Relaxed structures: SrPdAuSi2

In SrPdAuSi2, a fraction x of the Si atoms was replaced by Ge. Every composition used one cell of 10 atoms with 4 of these sites, and the atoms and the lattice relaxed.

SrPdAuSi2 (F222), relaxed in r2SCAN (our DFT code):
{"group": "F222", "cell": {"a": 6.179, "b": 6.191, "c": 9.987}, "sites": [["Au", "4c", 0.25, 0.25, 0.25], ["Pd", "4d", 0.25, 0.25, 0.75], ["Si", "8g", 0, 0, 0.3787], ["Sr", "4a", 0, 0, 0]]}

SrPdAuSi2 (F222), relaxed in PBEsol (our DFT code):
{"group": "F222", "cell": {"a": 6.122, "b": 6.134, "c": 9.942}, "sites": [["Au", "4c", 0.25, 0.25, 0.25], ["Pd", "4d", 0.25, 0.25, 0.75], ["Si", "8g", 0, 0, 0.3786], ["Sr", "4a", 0, 0, 0]]}

SrPdAuSi2 (F222), relaxed in r2SCAN+SOC (our DFT code):
{"group": "F222", "cell": {"a": 6.172, "b": 6.182, "c": 9.983}, "sites": [["Au", "4c", 0.25, 0.25, 0.25], ["Pd", "4d", 0.25, 0.25, 0.75], ["Si", "8g", 0, 0, 0.3783], ["Sr", "4a", 0, 0, 0]]}

Sr2Pd2Au2Si3Ge (C2), relaxed in PBEsol (our DFT code):
{"group": "C2", "cell": {"a": 6.159, "b": 9.988, "c": 6.186, "beta": 90.07}, "sites": [["Au", "4c", 0.2462, 0.7529, 0.242], ["Ge", "2b", 0, 0.1185, 0.5], ["Pd", "4c", 0.2447, 0.7519, 0.7575], ["Si", "2a", 0, 0.3793, 0], ["Si", "2a", 0, 0.6211, 0], ["Si", "2b", 0, 0.8701, 0.5], ["Sr", "2a", 0, 0.0014, 0], ["Sr", "2b", 0, 0.4999, 0.5]]}

Sr2Pd2Au2Si3Ge (C2), relaxed in LDA (VASP):
{"group": "C2", "cell": {"a": 6.113, "b": 9.928, "c": 6.148, "beta": 90.06}, "sites": [["Au", "4c", 0.2464, 0.753, 0.2419], ["Ge", "2b", 0, 0.1187, 0.5], ["Pd", "4c", 0.2451, 0.7518, 0.7575], ["Si", "2a", 0, 0.3794, 0], ["Si", "2a", 0, 0.621, 0], ["Si", "2b", 0, 0.87, 0.5], ["Sr", "2a", 0, 0.0013, 0], ["Sr", "2b", 0, 0.5, 0.5]]}

Sr2Pd2Au2Si3Ge (C2), relaxed in GAM (VASP):
{"group": "C2", "cell": {"a": 6.257, "b": 10.03, "c": 6.302, "beta": 90.05}, "sites": [["Au", "4c", 0.2438, 0.7543, 0.2394], ["Ge", "2b", 0, 0.1124, 0.5], ["Pd", "4c", 0.2414, 0.7536, 0.7617], ["Si", "2a", 0, 0.3834, 0], ["Si", "2a", 0, 0.6159, 0], ["Si", "2b", 0, 0.8708, 0.5], ["Sr", "2a", 0, 0.0027, 0], ["Sr", "2b", 0, 0.4991, 0.5]]}

Sr2Pd2Au2Si3Ge (C2), relaxed in r2SCAN+SOC (our DFT code):
{"group": "C2", "cell": {"a": 6.211, "b": 10.029, "c": 6.235, "beta": 90.02}, "sites": [["Au", "4c", 0.2449, 0.7532, 0.2413], ["Ge", "2b", 0, 0.1189, 0.5], ["Pd", "4c", 0.2431, 0.7519, 0.7585], ["Si", "2a", 0, 0.3786, 0], ["Si", "2a", 0, 0.621, 0], ["Si", "2b", 0, 0.8699, 0.5], ["Sr", "2a", 0, 0.0019, 0], ["Sr", "2b", 0, 0.4997, 0.5]]}

SrPdAuSiGe (C2), relaxed in r2SCAN (our DFT code):
{"group": "C2", "cell": {"a": 6.256, "b": 10.119, "c": 4.419, "beta": 134.91}, "sites": [["Au", "2b", 0, 0.2438, 0.5], ["Ge", "2a", 0, 0.3827, 0], ["Pd", "2b", 0, 0.7459, 0.5], ["Si", "2a", 0, 0.6287, 0], ["Sr", "2a", 0, 0.9989, 0]]}

SrPdAuSiGe (C2), relaxed in PBEsol (our DFT code):
{"group": "C2", "cell": {"a": 6.202, "b": 10.065, "c": 4.379, "beta": 134.9}, "sites": [["Au", "2b", 0, 0.2441, 0.5], ["Ge", "2a", 0, 0.3823, 0], ["Pd", "2b", 0, 0.7459, 0.5], ["Si", "2a", 0, 0.6286, 0], ["Sr", "2a", 0, 0.999, 0]]}

SrPdAuSiGe (C2), relaxed in LDA (VASP):
{"group": "C2", "cell": {"a": 6.156, "b": 10.004, "c": 4.348, "beta": 134.89}, "sites": [["Au", "2b", 0, 0.2441, 0.5], ["Ge", "2a", 0, 0.3822, 0], ["Pd", "2b", 0, 0.7461, 0.5], ["Si", "2a", 0, 0.6285, 0], ["Sr", "2a", 0, 0.999, 0]]}

SrPdAuSiGe (C2), relaxed in GAM (VASP):
{"group": "C2", "cell": {"a": 6.343, "b": 10.154, "c": 4.483, "beta": 134.94}, "sites": [["Au", "2b", 0, 0.2414, 0.5], ["Ge", "2a", 0, 0.389, 0], ["Pd", "2b", 0, 0.7426, 0.5], ["Si", "2a", 0, 0.6282, 0], ["Sr", "2a", 0, 0.9988, 0]]}

SrPdAuSiGe (C2), relaxed in r2SCAN+SOC (our DFT code):
{"group": "C2", "cell": {"a": 6.247, "b": 10.119, "c": 4.414, "beta": 134.94}, "sites": [["Au", "2b", 0, 0.2438, 0.5], ["Ge", "2a", 0, 0.3824, 0], ["Pd", "2b", 0, 0.746, 0.5], ["Si", "2a", 0, 0.629, 0], ["Sr", "2a", 0, 0.9989, 0]]}

SrPdAuSiGe (C2), relaxed in HSE06 (our DFT code):
{"group": "C2", "cell": {"a": 6.273, "b": 10.073, "c": 4.432, "beta": 134.92}, "sites": [["Au", "2b", 0, 0.2442, 0.5], ["Ge", "2a", 0, 0.382, 0], ["Pd", "2b", 0, 0.7458, 0.5], ["Si", "2a", 0, 0.6288, 0], ["Sr", "2a", 0, 0.9992, 0]]}

Sr2Pd2Au2SiGe3 (C2), relaxed in PBEsol (our DFT code):
{"group": "C2", "cell": {"a": 6.235, "b": 10.101, "c": 6.279, "beta": 90.11}, "sites": [["Au", "4c", 0.2464, 0.253, 0.7591], ["Ge", "2a", 0, 0.617, 0], ["Ge", "2b", 0, 0.1267, 0.5], ["Ge", "2b", 0, 0.8735, 0.5], ["Pd", "4c", 0.2445, 0.2522, 0.2407], ["Si", "2a", 0, 0.372, 0], ["Sr", "2a", 0, 0.0002, 0], ["Sr", "2b", 0, 0.5004, 0.5]]}

Sr2Pd2Au2SiGe3 (C2), relaxed in LDA (VASP):
{"group": "C2", "cell": {"a": 6.186, "b": 10.037, "c": 6.236, "beta": 90.1}, "sites": [["Au", "4c", 0.2467, 0.253, 0.7592], ["Ge", "2a", 0, 0.6168, 0], ["Ge", "2b", 0, 0.1268, 0.5], ["Ge", "2b", 0, 0.8738, 0.5], ["Pd", "4c", 0.245, 0.2521, 0.2408], ["Si", "2a", 0, 0.3719, 0], ["Sr", "2a", 0, 0.0004, 0], ["Sr", "2b", 0, 0.5003, 0.5]]}

Sr2Pd2Au2SiGe3 (C2), relaxed in GAM (VASP):
{"group": "C2", "cell": {"a": 6.59, "b": 10.054, "c": 6.481, "beta": 90.06}, "sites": [["Au", "4c", 0.2321, 0.7454, 0.2381], ["Ge", "2a", 0, 0.3798, 0], ["Ge", "2b", 0, 0.1348, 0.5], ["Ge", "2b", 0, 0.8809, 0.5], ["Pd", "4c", 0.2295, 0.7462, 0.7657], ["Si", "2a", 0, 0.6214, 0], ["Sr", "2a", 0, 0.0051, 0], ["Sr", "2b", 0, 0.4947, 0.5]]}

Sr2Pd2Au2SiGe3 (C2), relaxed in r2SCAN+SOC (our DFT code):
{"group": "C2", "cell": {"a": 6.283, "b": 10.154, "c": 6.322, "beta": 90.06}, "sites": [["Au", "4c", 0.2452, 0.2531, 0.7595], ["Ge", "2a", 0, 0.6173, 0], ["Ge", "2b", 0, 0.1264, 0.5], ["Ge", "2b", 0, 0.8731, 0.5], ["Pd", "4c", 0.2429, 0.2521, 0.2397], ["Si", "2a", 0, 0.3721, 0], ["Sr", "2a", 0, 0.9999, 0], ["Sr", "2b", 0, 0.5007, 0.5]]}

SrPdAuGe2 (F222), relaxed in LDA (VASP):
{"group": "F222", "cell": {"a": 6.242, "b": 6.25, "c": 10.104}, "sites": [["Au", "4c", 0.25, 0.25, 0.25], ["Ge", "8g", 0, 0, 0.3749], ["Pd", "4d", 0.25, 0.25, 0.75], ["Sr", "4a", 0, 0, 0]]}

SrPdAuGe2 (F222), relaxed in GAM (VASP):
{"group": "F222", "cell": {"a": 6.541, "b": 6.544, "c": 10.331}, "sites": [["Au", "4c", 0.25, 0.25, 0.25], ["Ge", "8g", 0, 0, 0.3757], ["Pd", "4d", 0.25, 0.25, 0.75], ["Sr", "4a", 0, 0, 0]]}

SrPdAuGe2 (F222), relaxed in HSE06 (our DFT code):
{"group": "F222", "cell": {"a": 6.361, "b": 6.372, "c": 10.183}, "sites": [["Au", "4c", 0.25, 0.25, 0.25], ["Ge", "8g", 0, 0, 0.3746], ["Pd", "4d", 0.25, 0.25, 0.75], ["Sr", "4a", 0, 0, 0]]}
